Relaxed structures from a DFT study of an N vacancy near the interface of SiO2 on Si3N4

They can include metastable forms and reference structures, such as a clean host or a free molecule. Learned potentials proposed many of the starting structures, and made any amorphous part.

A periodic cell (H22N161O150Si194, charge -3), relaxed in HSE06:
527
Lattice="11.3 11.3 0 -11.3 11.3 0 0.0291 0.0511 25.4063" pbc="T T T"
O -4.967 10.146 0.122
O 6.303 10.161 0.122
Si 6.859 8.638 0.228
N 1.797 6.483 0.347
Si -4.424 8.622 0.269
Si -8.072 9.727 0.29
Si 3.218 9.74 0.303
O -0.802 10.601 0.331
O 10.463 10.62 0.294
O -2.268 17.195 0.34
O -2.285 5.921 0.353
N -0.577 7.882 0.441
N 1.795 17.795 0.368
N -0.585 19.18 0.409
Si -1.684 2.282 0.702
Si -1.642 13.579 0.711
O 5.008 5.925 0.764
N -7.103 8.375 0.825
N 4.194 8.379 0.798
O 5.001 17.222 0.793
N 1.671 20.58 0.833
O -0.236 2.991 0.917
N 1.681 9.281 0.874
O -0.194 14.283 0.948
N -7.495 11.163 1.015
Si 1.124 2.056 1.065
N 3.782 11.158 1.075
Si 1.172 13.356 1.072
Si -5.165 16.098 1.065
Si 6.143 16.111 1.093
Si -5.771 10.927 1.25
N -3.021 3.122 1.288
Si 3.478 3.838 1.318
Si 5.513 10.928 1.271
N -2.975 14.422 1.298
Si -1.302 6.636 1.428
Si 3.483 15.178 1.358
Si -1.283 17.928 1.398
O 2.546 2.553 1.648
N -5.005 12.356 1.589
N 6.262 12.359 1.604
O 2.567 13.878 1.691
N -6.205 14.821 1.695
N 5.093 14.835 1.725
N 6.619 7.971 1.803
N -2.014 12.199 1.832
N 9.25 12.199 1.835
N -4.668 7.976 1.852
Si -0.66 11.154 1.891
Si 10.601 11.151 1.861
N -0.1 5.526 1.995
Si 1.52 6.139 1.97
N -0.078 16.85 2.015
Si 1.542 17.489 2.009
Si -3.508 12.92 2.074
Si 7.763 12.925 2.076
N 0.625 0.928 2.212
N 0.699 12.208 2.212
N 2.713 4.967 2.325
N -4.179 5.301 2.431
Si -6.26 8.438 2.405
Si 5.032 8.428 2.367
N 2.725 16.308 2.367
N -4.181 16.587 2.401
Si 1.293 20.518 2.54
Si 1.316 9.206 2.578
Si -5.77 13.468 2.696
Si 5.515 13.476 2.719
Si -3.261 3.914 2.817
N -6.09 10.093 2.76
N 5.214 10.07 2.78
Si -7.543 11.055 2.816
Si -3.243 15.215 2.817
N -0.336 21.08 2.786
N -2.155 7.13 2.903
N -0.301 9.793 2.852
Si 3.768 11.041 2.878
Si -3.916 18.224 2.925
N -2.163 18.429 2.854
H -1.049 20.378 2.933
Si -3.918 6.935 3.009
H -1.016 9.084 2.967
N 1.479 7.554 3.071
N 1.495 18.89 3.114
Si -0.328 4.627 3.449
H 3.533 6.989 3.441
N -8.934 10.25 3.376
N -4.216 13.863 3.402
N 7.066 13.863 3.405
N 2.402 10.2 3.501
Si -0.294 15.968 3.477
H 3.569 18.333 3.529
N -7.01 12.6 3.553
N 4.318 12.58 3.626
N 0.871 3.439 3.708
N -1.796 3.82 3.712
N -6.863 7.506 3.714
N 4.375 7.495 3.656
N -1.775 15.173 3.74
Si 0.685 1.716 3.843
Si 2.374 4.239 3.842
Si 0.741 13.032 3.83
N 0.899 14.767 3.758
Si 2.397 15.599 3.89
H -1.531 13.228 4.136
H -1.628 1.711 4.269
N -0.798 12.604 4.435
Si -1.655 6.716 4.547
N 6.764 7.356 4.524
Si -1.655 18.06 4.494
N -0.782 1.274 4.589
N -0.139 5.999 4.623
N -4.477 7.355 4.631
N -0.138 17.361 4.646
N 2.424 5.674 4.71
Si 1.335 6.912 4.721
N 2.422 17.015 4.786
Si 1.364 18.292 4.82
N -9.349 12.447 4.856
N 1.988 12.461 4.891
N 3.395 3.506 4.996
Si -9.332 10.713 5.014
N 3.46 14.853 4.989
N -2.872 16.88 5.045
N -2.831 5.536 5.078
Si 5.195 7.168 5.131
Si 1.926 10.735 5.095
Si -7.772 13.136 5.065
Si 3.548 13.189 5.111
Si -6.071 7.225 5.238
H -3.817 13.806 5.216
H 7.376 13.807 5.2
Si -2.25 4.001 5.443
H -5.465 10.882 5.385
Si -2.224 15.395 5.469
N 0.403 21.512 5.538
N 0.372 10.418 5.659
Si -0.958 11.602 5.749
N -2.135 19.134 5.73
N -2.031 7.746 5.858
N -8.011 10.236 5.941
Si 10.501 11.498 5.871
N 8.054 14.015 5.936
Si -3.561 18.154 5.857
Si 3.285 4.97 5.956
N 4.856 5.625 5.995
Si -3.52 6.775 5.992
N -3.162 14.079 5.955
Si 3.347 16.309 5.999
N 4.887 16.976 6.091
N 1.84 7.696 6.2
N 3.079 10.141 6.235
N -2.297 10.659 6.218
N 9.027 10.727 6.34
N 1.848 19.046 6.339
H -0.398 4.925 6.352
H 5.555 10.649 6.42
Si -6.534 11.009 6.389
N 5.026 8.244 6.516
N -6.294 8.333 6.545
N -6.93 12.738 6.517
H -0.522 16.503 6.468
N -1.053 4.197 6.604
N 4.192 12.828 6.679
N -1.161 15.763 6.725
Si 3.332 8.512 6.787
Si -2.014 9.053 6.883
Si -2.083 20.359 6.859
Si 4.29 11.127 6.968
Si -7.978 8.755 7.075
N 2.223 5.16 7.332
N -0.546 12.15 7.297
N -4.322 17.85 7.342
Si 0.503 21.442 7.283
N -0.077 0.522 7.373
N -4.181 6.412 7.44
Si 0.369 10.63 7.374
N 2.297 16.402 7.369
Si -5.512 16.536 7.418
Si 7.491 13.75 7.53
Si -3.743 13.852 7.546
Si 5.89 16.576 7.485
Si 1.807 6.78 7.731
N -3.562 9.231 7.726
N 7.618 9.181 7.651
Si -3.172 10.946 7.703
N -5.205 14.815 7.663
N 6.093 14.79 7.654
Si 6.288 8.124 7.809
Si 8.008 10.889 7.755
N -4.296 12.251 7.846
Si 1.89 18.029 7.797
Si -5.234 8.775 7.876
N -0.523 9.278 7.936
N -6.038 10.363 7.918
N 6.81 12.137 7.922
N -0.7 20.327 7.885
Si -6.598 13.722 7.958
N 1.638 11.505 8.148
Si 4.711 13.838 8.106
Si -0.945 3.642 8.188
N 0.659 3.001 8.273
N 3.15 7.675 8.31
N 0.597 14.465 8.255
Si -1.012 15.145 8.279
N -2.277 2.552 8.407
Si 0.544 12.802 8.398
N 3.26 18.761 8.401
N -2.303 14.048 8.516
Si 0.756 1.321 8.578
Si 1.979 4.012 8.577
Si -8.973 10.21 8.595
Si 1.989 15.337 8.645
N 4.219 10.832 8.693
N -7.964 14.398 8.731
N 4.891 5.527 8.813
N 0.574 6.947 8.935
N 3.272 14.325 8.892
N 0.544 18.078 8.929
Si -5.451 11.517 8.983
N -9.007 11.934 8.986
N 5.031 16.73 8.956
N 8.903 11.088 9.198
N -2.348 11.184 9.2
Si 5.677 11.646 9.234
Si 0.242 8.595 9.291
Si 0.039 19.693 9.285
Si 4.284 6.981 9.427
N 5.603 8.122 9.433
Si 2.601 10.957 9.433
N -6.42 12.774 9.435
N -1.02 4.758 9.497
Si -6.875 6.919 9.481
N -5.668 8.168 9.511
H -6.203 16.156 9.54
H -1.942 5.158 9.629
Si 9.447 12.688 9.594
Si -1.858 12.788 9.596
N 5.116 13.127 9.73
N -1.085 16.116 9.692
H 5.487 16.199 9.686
N 1.443 20.605 9.763
N 1.696 9.54 9.866
N -0.212 1.194 10.008
N -0.175 12.596 9.974
Si -8.066 13.133 9.979
N 1.73 4.79 10.107
Si 0.268 5.676 10.15
N 1.756 16.077 10.201
N 6.467 10.605 10.292
N -4.789 10.651 10.297
Si 0.276 16.963 10.255
Si 3.585 13.567 10.43
H -1.782 15.804 10.351
Si 8.055 11.129 10.669
Si -3.219 11.183 10.665
N 2.43 12.26 10.69
Si 5.862 9.095 10.824
N -0.395 8.67 10.883
Si -5.41 9.147 10.866
N -0.553 19.851 10.907
N 3.851 6.452 11.008
H -2.5 7.025 10.992
N 8.415 12.832 10.95
N -2.837 12.892 10.982
N 3.941 17.756 11.093
H -2.575 18.103 11.235
Si 2.955 4.899 11.318
Si 0.675 12.144 11.364
Si 2.983 16.312 11.369
Si 1.054 20.486 11.384
Si 0.659 1.054 11.462
Si 1.172 9.188 11.456
N -7.571 14.729 11.644
Si -1.322 7.501 11.73
N 3.686 14.743 11.733
N -0.133 6.216 11.784
Si -1.375 18.689 11.843
O 7.036 8.704 11.92
N 4.467 9.119 11.903
N -6.804 9.174 11.947
N -0.112 17.463 11.901
O -4.232 8.75 11.955
N -10.305 10.701 12.155
N 8.674 10.736 12.247
N -2.568 10.767 12.232
Si 3.752 7.575 12.29
Si -7.548 7.65 12.306
N 0.934 10.654 12.27
N 2.01 19.313 12.349
N 2.032 7.989 12.394
Si -2.201 12.472 12.488
Si 9.017 12.458 12.488
N -0.631 1.611 12.641
N -0.492 12.884 12.594
O 2.223 5.38 12.727
O 2.282 16.713 12.8
Si 1.15 6.567 12.884
O -5.644 15.994 12.945
Si 1.188 17.904 12.931
Si 7.413 9.905 12.993
Si -3.836 9.953 13.002
N 6.056 11.022 13.035
O 5.599 16.016 12.983
N -5.182 11.067 13.052
Si -6.786 14.793 13.156
N -1.684 8.119 13.294
Si 4.592 10.184 13.298
Si -6.665 10.252 13.315
Si 4.515 14.816 13.273
N -1.7 19.387 13.377
H -1.118 8.939 13.479
O -8.014 11.131 13.496
O 3.249 11.065 13.518
H -1.122 20.203 13.538
O -5.877 13.543 13.631
O 5.353 13.5 13.627
N 4.646 7.005 13.747
Si -9.587 10.757 13.696
O -3.233 12.947 13.673
O 7.97 12.93 13.664
N -6.659 7.065 13.783
Si 1.685 10.71 13.787
Si -5.318 5.969 13.931
O -3.862 6.744 13.906
Si -5.303 17.21 13.924
Si 6.461 12.407 13.956
Si -4.771 12.461 13.957
O -3.865 18.023 13.954
Si 0.072 1.886 14.133
Si 0.129 13.162 14.13
O 1.101 3.117 14.233
O 1.182 14.373 14.212
O 0.826 6.84 14.476
Si -2.882 7.927 14.498
O -10.363 11.877 14.542
O 0.883 18.185 14.516
O 3.579 3.7 14.566
N 7.544 9.42 14.65
O 0.945 11.852 14.626
O 3.593 15.029 14.644
Si -2.914 19.221 14.552
O 1.51 20.752 14.62
N -3.691 9.443 14.652
O 1.466 9.399 14.676
N 4.826 9.504 14.893
N -6.422 9.571 14.911
O -1.074 2.111 15.232
Si 4.499 7.874 15.225
O -1.033 13.431 15.202
O -5.12 5.179 15.35
Si -6.773 7.95 15.256
Si 2.237 3.291 15.381
Si 1.508 7.978 15.422
Si 2.238 14.587 15.429
O -5.129 16.433 15.355
Si 1.543 19.365 15.422
O -4.852 11.841 15.478
O 6.356 11.797 15.473
Si -4.975 10.205 15.618
Si 6.256 10.158 15.618
O 3.026 7.597 15.808
O -2.178 7.73 15.944
O 3.055 19.007 15.857
O -2.233 19.081 16.014
O -8.9 13.173 16.23
O 5.599 7.381 16.343
O 2.412 13.176 16.27
O -5.678 7.418 16.365
O 1.55 4.364 16.464
O 1.517 15.665 16.461
Si -4.98 5.99 16.729
Si -4.991 17.26 16.724
Si -1.049 1.961 16.82
O -0.809 5.761 16.84
Si -1.054 13.273 16.797
O -0.824 17.093 16.843
O 0.804 19.571 16.841
O 0.819 8.208 16.866
Si -2.001 6.774 17.227
O 6.139 9.947 17.241
O -5.1 9.977 17.24
O -2.543 12.836 17.171
O 8.759 12.834 17.196
O 0.092 0.93 17.287
O 0.085 12.254 17.294
Si -2.027 18.085 17.258
Si 0.227 4.646 17.391
O -3.486 6.107 17.353
Si -9.599 12.191 17.354
Si 1.691 12.181 17.379
Si 0.195 15.964 17.389
O -3.5 17.389 17.361
O -0.688 3.337 17.548
O -9.317 10.57 17.485
O 1.965 10.557 17.482
O -0.728 14.659 17.521
O -5.84 16.431 17.783
O 5.471 16.437 17.77
Si 1.22 9.222 18.076
Si 1.219 20.548 18.072
O -6.595 14.08 18.397
O 4.682 14.097 18.398
Si -5.444 10.768 18.61
Si 5.838 10.758 18.61
Si -3.316 13.088 18.553
Si 7.971 13.08 18.565
O 7.273 14.541 18.605
O -4.009 14.552 18.598
O -1.636 7.498 18.651
O -0.197 9.671 18.729
O -4.454 12.007 18.737
O 6.839 11.988 18.718
O 2.268 12.845 18.746
O -9.02 12.861 18.718
Si -5.486 15.204 18.75
Si 5.805 15.213 18.748
O -1.648 18.795 18.682
O -0.201 20.983 18.73
O -6.902 11.453 18.761
O 4.388 11.459 18.768
O 0.597 5.088 18.89
O 0.583 16.379 18.887
Si -7.463 12.929 19.132
Si 3.831 12.935 19.142
O 2.1 8.379 19.179
O 2.092 19.68 19.161
Si -1.316 8.826 19.541
Si -1.317 20.139 19.544
O -2.237 12.799 19.712
O 9.042 12.798 19.732
O -2.73 9.563 19.778
O 8.57 9.582 19.774
O -5.251 9.833 19.927
O 6.042 9.831 19.931
O 3.839 6.552 20.214
O -5.546 15.905 20.199
O 5.754 15.924 20.193
O 3.841 17.858 20.198
Si 0.734 4.96 20.488
Si 2.505 7.458 20.47
Si 0.741 16.26 20.484
Si 2.505 18.762 20.451
O 1.834 3.799 20.723
O -7.39 13.391 20.679
O 3.922 13.401 20.686
O 1.847 15.105 20.714
O 1.314 6.428 20.916
Si -3.922 9.834 20.856
Si 7.377 9.836 20.853
O 1.317 17.73 20.9
O -0.692 20.044 21.049
Si 4.84 5.599 21.085
O -0.695 8.733 21.052
Si 4.844 16.919 21.083
Si -2.318 12.279 21.24
O -0.655 4.54 21.273
Si 8.97 12.284 21.26
O -0.641 15.833 21.272
Si 3.124 3.23 21.511
O -3.622 11.317 21.492
O 7.67 11.313 21.506
Si 3.137 14.545 21.511
O -1.052 11.348 21.599
O 10.244 11.359 21.612
O 2.868 8.446 21.713
O 2.869 19.749 21.691
O 3.987 4.528 21.957
O -5.515 6.548 21.981
O 5.792 6.525 21.977
O -4.035 8.71 22.014
O 7.271 8.696 21.996
O -2.318 13.691 22.036
O 8.959 13.7 22.048
O 3.994 15.847 21.955
Si -0.461 9.944 22.138
Si -0.456 21.252 22.136
O -10.179 10.25 22.363
O 1.117 10.251 22.356
Si -1.264 3.556 22.456
Si -1.247 14.846 22.452
O -8.65 13.76 22.822
O 2.667 13.779 22.825
Si -4.495 7.407 22.89
Si 6.808 7.397 22.872
O -0.016 2.695 22.982
Si 2.184 9.198 22.963
O 0.004 13.997 22.995
Si 2.188 20.482 22.951
O -3.213 6.487 23.269
O -3.212 17.784 23.27
O -1.166 9.469 23.505
O -1.171 20.757 23.488
Si 1.396 2.949 23.687
O -1.977 4.342 23.678
O 1.446 4.628 23.746
Si 1.417 14.266 23.695
O -1.971 15.632 23.664
O 1.27 8.15 23.797
O 1.456 15.943 23.752
O 1.272 19.418 23.767
O 3.667 6.554 24
O -8.069 9.793 24.037
O 3.676 17.855 24.023
O 3.214 9.831 24.052
Si -2.968 5.375 24.44
N -5.183 7.784 24.408
N 6.102 7.798 24.375
Si -2.96 16.662 24.427
Si 2.533 5.513 24.584
Si 2.534 16.827 24.608
H 9.518 13.142 24.739
H -1.728 13.151 24.742
O 1.469 1.895 24.909
O 1.512 13.211 24.916
O -4.378 4.781 25.016
O -4.369 16.061 25
Si 4.701 7.173 25.127
Si -1.339 9.278 25.102
Si -1.35 20.58 25.082
O 3.35 4.246 25.174
Si -6.593 7.174 25.155
O 3.332 15.555 25.209
O 8.431 8.885 25.326
Si 1.074 8 25.393
O -2.853 8.876 25.353
Si 1.071 19.298 25.366
